Relaxed crystal structures

Hf2In5 (P4/mbm), relaxed in r2SCAN:
{"group": "P4/mbm", "cell": {"a": 10.319, "c": 3.056}, "sites": [["Hf", "4g", 0.18, 0.68, 0], ["In", "2c", 0, 0.5, 0.5], ["In", "8j", 0.0618, 0.2088, 0.5]]}

Hf3In5 (Cmmm), relaxed in r2SCAN:
{"group": "Cmmm", "cell": {"a": 8.777, "b": 9.226, "c": 4.286}, "sites": [["Hf", "2a", 0, 0, 0], ["Hf", "4h", 0.2579, 0, 0.5], ["In", "2b", 0.5, 0, 0], ["In", "4e", 0.25, 0.25, 0], ["In", "4j", 0, 0.2366, 0.5]]}

Hf3N2 (P-3m1), relaxed in r2SCAN:
{"group": "P-3m1", "cell": {"a": 3.17, "c": 7.94}, "sites": [["Hf", "1a", 0, 0, 0], ["Hf", "2d", "1/3", "2/3", 0.3378], ["N", "2d", "1/3", "2/3", 0.8408]]}

Hf6N (P-31m), relaxed in r2SCAN:
{"group": "P-31m", "cell": {"a": 5.569, "c": 5.122}, "sites": [["Hf", "6k", 0.327, 0, 0.2535], ["N", "1a", 0, 0, 0]]}

Hf4N3 (R3m), relaxed in PBEsol:
{"group": "R3m", "cell": {"a": 3.167, "c": 31.418}, "sites": [["Hf", "3a", 0, 0, 0], ["Hf", "3a", 0, 0, 0.1655], ["Hf", "3a", 0, 0, 0.4163], ["Hf", "3a", 0, 0, 0.5849], ["N", "3a", 0, 0, 0.2909], ["N", "3a", 0, 0, 0.7892], ["N", "3a", 0, 0, 0.8764]]}

Hf3In4 (P4/mbm), relaxed in r2SCAN:
{"group": "P4/mbm", "cell": {"a": 10.217, "c": 3.114}, "sites": [["Hf", "2c", 0, 0.5, 0.5], ["Hf", "4g", 0.1899, 0.6899, 0], ["In", "8j", 0.0481, 0.2061, 0.5]]}

Hf3In4 (P4/mbm), relaxed in PBEsol:
{"group": "P4/mbm", "cell": {"a": 10.141, "c": 3.083}, "sites": [["Hf", "2c", 0, 0.5, 0.5], ["Hf", "4g", 0.1888, 0.6888, 0], ["In", "8j", 0.0493, 0.2061, 0.5]]}
